Relaxed structures: I4/mmm In(001) on P6222 TaGe2(10-10)

6 cells of In(001) on 2 of TaGe2(10-10), with [100] along [0001]; the film is strained by +1.8% and −0.2% in the plane and −1.4% along its normal. The learned potential PET-MAD placed the film on the substrate, for up to three pairs of terminations. DFT then relaxed up to 6 Å on each side of the interface, with the rest of the substrate held and the rest of the film rigid, and the same atoms of each slab alone.

The interface (Ge36In30Ta18), relaxed in r2SCAN+rVV10:
84
Lattice="0 6.7315 0 -9.8962 0 0 0 0 38.4" pbc="T T F"
Ge -8.902 0.06 7.64
Ge -3.954 0.06 7.64
Ge -5.932 4.441 7.629
Ge -0.984 4.441 7.629
Ge -7.412 2.247 8.282
Ge -2.463 2.247 8.282
Ta -6.256 0.02 9.098
Ta -1.308 0.02 9.098
Ta -8.586 4.469 9.096
Ta -3.638 4.469 9.096
Ge -9.888 2.243 9.544
Ge -4.94 2.243 9.544
Ge -8.696 0.03 10.449
Ge -3.748 0.03 10.449
Ge -6.148 4.451 10.443
Ge -1.2 4.451 10.443
Ta -7.423 2.242 11.224
Ta -2.475 2.242 11.224
Ge -8.68 4.497 11.862
Ge -3.732 4.497 11.862
Ge -6.16 6.718 11.863
Ge -1.212 6.718 11.863
Ge -4.949 2.243 12.527
Ge -0.001 2.243 12.527
Ta -8.659 0 13.319
Ta -3.711 0 13.319
Ta -6.185 4.488 13.319
Ta -1.237 4.488 13.319
Ge -7.422 2.244 14.059
Ge -2.474 2.244 14.059
Ge -8.63 4.498 14.775
Ge -3.681 4.499 14.765
Ge -6.208 6.722 14.774
Ge -1.263 6.723 14.764
Ta -9.891 2.247 15.439
Ta -4.949 2.243 15.435
Ge -8.621 0.015 16.177
Ge -3.687 0.01 16.19
Ge -6.213 4.476 16.181
Ge -1.254 4.482 16.187
Ge -7.417 2.249 16.817
Ge -2.472 2.246 16.779
Ta -1.212 0.037 17.544
Ta -3.723 4.457 17.55
Ta -6.206 0.013 17.59
Ta -8.621 4.484 17.613
Ge -4.926 2.209 18.434
Ge -0.015 2.283 18.429
Ge -6.214 4.538 19.07
Ge -1.431 4.606 19.073
Ge -3.499 6.612 19.084
Ge -8.588 6.712 19.058
Ta -2.468 2.244 19.514
Ta -7.42 2.269 19.573
In -8.689 4.542 21.019
In -6.199 6.717 21.046
In -0.033 1.504 21.262
In -4.89 2.987 21.274
In -2.909 0.413 21.827
In -1.972 4.093 21.813
In -7.492 2.275 23.165
In -0.243 5.933 23.463
In -7.16 5.524 23.742
In -4.162 5.164 23.75
In -4.399 1.9 24.074
In -0.996 2.304 24.098
In -9.397 0.445 26.243
In -6.099 0.445 26.243
In -2.8 0.445 26.243
In -9.397 3.811 26.243
In -6.099 3.811 26.243
In -2.8 3.811 26.243
In -7.747 2.122 28.566
In -4.448 2.122 28.566
In -1.149 2.122 28.566
In -7.747 5.488 28.566
In -4.448 5.488 28.566
In -1.149 5.488 28.566
In -9.396 0.443 30.889
In -6.097 0.443 30.889
In -2.799 0.443 30.889
In -9.396 3.809 30.889
In -6.097 3.809 30.889
In -2.799 3.809 30.889

The strained slab of I4/mmm In(001) alone (In30), relaxed in r2SCAN+rVV10:
30
Lattice="0 6.7315 0 -9.8962 0 0 0 0 22.4" pbc="T T F"
In -9.299 0.478 6.366
In -6.001 0.489 6.363
In -2.697 0.482 6.369
In -9.3 3.847 6.369
In -5.999 3.848 6.362
In -2.7 3.852 6.366
In -7.625 2.169 8.771
In -4.327 2.175 8.771
In -1.028 2.176 8.77
In -7.623 5.536 8.768
In -4.329 5.539 8.768
In -1.028 5.541 8.776
In -9.221 0.518 11.206
In -5.922 0.518 11.206
In -2.624 0.518 11.206
In -9.221 3.883 11.206
In -5.922 3.883 11.206
In -2.624 3.883 11.206
In -7.571 2.195 13.528
In -4.272 2.195 13.528
In -0.973 2.195 13.528
In -7.571 5.561 13.528
In -4.272 5.561 13.528
In -0.973 5.561 13.528
In -9.22 0.516 15.852
In -5.921 0.516 15.852
In -2.622 0.516 15.852
In -9.22 3.882 15.852
In -5.921 3.882 15.852
In -2.622 3.882 15.852

The interface (Ge36In30Ta18), relaxed in r2SCAN+rVV10:
84
Lattice="0 6.7315 0 -9.8962 0 0 0 0 38.4" pbc="T T F"
Ta -9.892 2.245 7.539
Ta -4.944 2.245 7.539
Ge -5.979 4.648 7.659
Ge -1.031 4.648 7.659
Ge -8.839 6.578 7.667
Ge -3.891 6.578 7.667
Ge -7.416 2.251 8.403
Ge -2.468 2.251 8.403
Ta -6.167 0.016 9.303
Ta -1.218 0.016 9.303
Ta -8.675 4.473 9.307
Ta -3.727 4.473 9.307
Ge -9.892 2.243 10.15
Ge -4.943 2.243 10.15
Ge -6.187 4.473 10.649
Ge -1.239 4.473 10.649
Ge -8.655 0.014 10.652
Ge -3.707 0.014 10.652
Ta -7.424 2.244 11.428
Ta -2.476 2.244 11.428
Ge -8.681 4.511 12.112
Ge -3.733 4.511 12.112
Ge -6.159 6.708 12.113
Ge -1.21 6.708 12.113
Ge -4.948 2.244 12.822
Ge 0 2.244 12.822
Ta -8.659 0 13.562
Ta -3.711 0 13.562
Ta -6.185 4.488 13.562
Ta -1.237 4.488 13.562
Ge -7.422 2.245 14.333
Ge -2.476 2.245 14.334
Ge -8.643 4.496 15.018
Ge -3.683 4.5 15.023
Ge -6.21 6.725 15.024
Ge -1.269 6.716 15.022
Ta -9.895 2.249 15.646
Ta -4.949 2.247 15.66
Ge -8.619 0.028 16.414
Ge -3.68 0.032 16.446
Ge -6.242 4.457 16.435
Ge -1.266 4.454 16.495
Ge -2.476 2.254 17.145
Ge -7.459 2.234 17.157
Ta -1.179 0.044 17.769
Ta -8.694 4.519 17.842
Ta -3.793 4.467 17.787
Ta -6.155 6.708 17.852
Ge -9.893 2.246 18.588
Ge -5.048 2.274 18.574
Ge -8.543 0.047 19.314
Ge -3.494 6.666 19.311
Ge -6.357 4.466 19.368
Ge -1.494 4.835 19.549
In -3.001 2.836 20.549
In -5.976 0.409 20.887
In -8.957 3.953 20.868
In -2.077 0.177 21.701
In -9.031 1.026 21.852
In -5.758 3.423 21.886
In -3.486 4.743 23.42
In -0.112 5.208 23.482
In -4.49 1.129 23.646
In -6.897 5.758 23.63
In -1.417 2.362 23.976
In -7.801 2.559 24.114
In -9.615 0.884 26.34
In -6.316 0.884 26.34
In -3.017 0.884 26.34
In -9.615 4.25 26.34
In -6.316 4.25 26.34
In -3.017 4.25 26.34
In -7.964 2.562 28.662
In -4.666 2.562 28.662
In -1.367 2.562 28.662
In -7.964 5.928 28.662
In -4.666 5.928 28.662
In -1.367 5.928 28.662
In -9.614 0.883 30.986
In -6.315 0.883 30.986
In -3.016 0.883 30.986
In -9.614 4.249 30.986
In -6.315 4.249 30.986
In -3.016 4.249 30.986
